Relaxed structures: Pmn21 Ag3PSe4(010) on Fm-3m ThO2(111)

1 cell of Ag3PSe4(010) on 4 of ThO2(111), with [001] along [1-21]; the film is strained by +0.4% and −0.8% in the plane and +0.4% along its normal. The learned potential PET-MAD placed the film on the substrate, for up to three pairs of terminations. DFT then relaxed up to 6 Å on each side of the interface, with the rest of the substrate held and the rest of the film rigid, and the same atoms of each slab alone.

The interface (24 Ag, 48 O, 8 P, 32 Se and 24 Th atoms), relaxed in r2SCAN+rVV10:
136
Lattice="0 6.8458 0 -7.9049 0 0 0 0 60.48" pbc="T T F"
O -3.957 0.001 7.06
O -0.005 0.001 7.06
O -5.933 3.424 7.06
O -1.981 3.424 7.06
Th -5.931 1.14 7.796
Th -1.979 1.14 7.796
Th -3.955 4.563 7.796
Th -0.003 4.563 7.796
O -3.954 2.284 8.636
O -0.001 2.284 8.636
O -5.93 5.707 8.636
O -1.977 5.707 8.636
O -5.928 1.141 10.147
O -1.976 1.141 10.147
O -3.952 4.563 10.147
O 0 4.563 10.147
Th -3.955 2.282 10.965
Th -0.002 2.282 10.965
Th -5.931 5.705 10.965
Th -1.978 5.705 10.965
O -3.952 0 11.781
O 0 0 11.781
O -5.929 3.423 11.781
O -1.976 3.423 11.781
O -3.952 2.282 13.395
O 0 2.282 13.395
O -5.929 5.705 13.395
O -1.976 5.705 13.395
Th -3.952 0 14.202
Th 0 0 14.202
Th -5.929 3.423 14.202
Th -1.976 3.423 14.202
O -5.929 1.141 15.009
O -1.976 1.141 15.009
O -3.952 4.564 15.009
O 0 4.564 15.009
O -3.952 0 16.622
O 0 0 16.622
O -5.929 3.423 16.622
O -1.976 3.423 16.622
Th -5.929 1.141 17.429
Th -1.976 1.141 17.429
Th -3.952 4.564 17.429
Th 0 4.564 17.429
O -3.952 2.282 18.236
O 0 2.282 18.236
O -5.929 5.705 18.236
O -1.976 5.705 18.236
O -3.952 4.553 19.848
O -5.925 1.146 19.856
O -1.979 1.146 19.856
O 0.001 4.554 19.851
Th -7.904 2.281 20.658
Th -3.952 2.278 20.665
Th -5.927 5.702 20.656
Th -1.977 5.702 20.656
O -5.923 3.43 21.497
O -1.98 3.43 21.496
O -3.952 6.82 21.473
O 0.001 6.841 21.458
O -3.95 2.192 23.043
O 0.001 2.247 23.034
O -5.944 5.758 23.033
O -1.958 5.757 23.033
Th -7.904 6.836 23.833
Th -3.951 6.823 23.844
Th -5.931 3.432 23.87
Th -1.971 3.431 23.869
O -3.952 4.536 24.359
O -7.903 4.565 24.536
O -5.952 1.144 24.712
O -1.949 1.143 24.713
Ag -6.033 0.496 26.948
Se -5.847 4.721 26.888
Se -2.055 4.727 26.875
Ag -1.834 0.506 26.951
Se -3.939 1.88 27.884
P -3.948 4.115 27.913
Se -7.887 1.483 28.549
Ag -0.015 4.156 28.475
Se -3.933 5.093 29.903
Ag -3.96 0.987 30.326
P -7.893 0.607 30.6
Se -7.875 5.239 30.828
Ag -5.654 3.847 31.373
Ag -2.19 3.845 31.355
Se -1.791 1.297 31.731
Se -6.106 1.322 31.75
Se -5.741 4.726 33.917
Se -2.15 4.737 33.888
Ag -6.151 0.432 34.281
Ag -1.706 0.414 34.275
Se -3.925 1.822 35.003
P -3.938 4.045 35.047
Ag -0.025 4.359 35.373
Se -7.894 1.616 35.795
Se -3.933 5.037 37.04
Ag -3.979 0.941 37.466
P -7.893 0.626 37.788
Se -7.872 5.248 37.833
Ag -2.19 3.845 38.547
Ag -5.654 3.847 38.565
Se -6.106 1.322 38.943
Se -1.791 1.297 38.923
Se -5.741 4.726 41.109
Se -2.15 4.737 41.08
Ag -6.151 0.432 41.474
Ag -1.706 0.414 41.467
Se -3.925 1.822 42.195
P -3.938 4.045 42.239
Ag -0.025 4.359 42.565
Se -7.894 1.616 42.987
Se -3.933 5.037 44.233
Ag -3.979 0.941 44.658
P -7.893 0.626 44.98
Se -7.872 5.248 45.026
Ag -2.19 3.845 45.739
Ag -5.654 3.847 45.757
Se -6.106 1.322 46.135
Se -1.791 1.297 46.116
Se -5.741 4.726 48.301
Se -2.15 4.737 48.273
Ag -6.151 0.432 48.666
Ag -1.706 0.414 48.659
Se -3.93 1.817 49.352
P -3.937 4.048 49.389
Ag -0.004 4.334 49.9
Se -7.893 1.545 50.25
Se -3.94 5.054 51.367
Ag -3.933 1.084 51.88
P -7.891 0.571 52.284
Ag -5.77 3.503 52.29
Ag -2.114 3.504 52.303
Se -7.895 5.187 52.399
Se -6.108 1.25 53.43
Se -1.766 1.253 53.435

The strained slab of Pmn21 Ag3PSe4(010) alone (24 Ag, 8 P and 32 Se atoms), relaxed in r2SCAN+rVV10:
64
Lattice="0 6.8458 0 -7.9049 0 0 0 0 40.32" pbc="T T F"
Se -5.717 4.644 6.764
Se -2.138 4.643 6.765
Se -3.933 1.742 7.796
Ag -6.042 0.066 7.879
Ag -1.827 0.067 7.885
P -3.928 3.981 7.906
Ag -7.881 4.485 8.285
Se -7.883 1.621 8.805
Se -3.923 4.948 9.937
Ag -3.95 0.871 10.297
P -7.883 0.604 10.776
Se -7.867 5.213 10.822
Ag -5.644 3.821 11.519
Ag -2.181 3.819 11.501
Se -6.097 1.296 11.896
Se -1.782 1.271 11.877
Se -2.141 4.71 14.034
Se -5.732 4.7 14.063
Ag -6.142 0.406 14.427
Ag -1.697 0.388 14.421
Se -3.915 1.796 15.149
P -3.928 4.019 15.193
Ag -0.015 4.333 15.519
Se -7.885 1.589 15.941
Se -3.923 5.011 17.186
Ag -3.969 0.915 17.612
P -7.884 0.6 17.934
Se -7.863 5.222 17.98
Ag -5.644 3.821 18.711
Ag -2.181 3.819 18.693
Se -6.097 1.296 19.089
Se -1.782 1.271 19.07
Se -2.141 4.71 21.227
Se -5.732 4.7 21.255
Ag -6.142 0.406 21.62
Ag -1.697 0.388 21.613
Se -3.915 1.796 22.341
P -3.928 4.019 22.385
Ag -0.015 4.333 22.711
Se -7.885 1.589 23.133
Se -3.923 5.011 24.379
Ag -3.969 0.915 24.805
P -7.884 0.6 25.126
Se -7.863 5.222 25.172
Ag -5.644 3.821 25.903
Ag -2.181 3.819 25.885
Se -6.097 1.296 26.281
Se -1.782 1.271 26.262
Se -5.732 4.7 28.448
Se -2.141 4.71 28.419
Ag -6.142 0.406 28.812
Ag -1.697 0.388 28.805
Se -3.92 1.791 29.498
P -3.928 4.022 29.535
Ag -7.9 4.308 30.046
Se -7.883 1.519 30.396
Se -3.931 5.027 31.513
Ag -3.924 1.058 32.026
P -7.882 0.545 32.431
Ag -5.76 3.477 32.436
Ag -2.105 3.478 32.45
Se -7.885 5.161 32.546
Se -6.099 1.224 33.576
Se -1.757 1.227 33.581
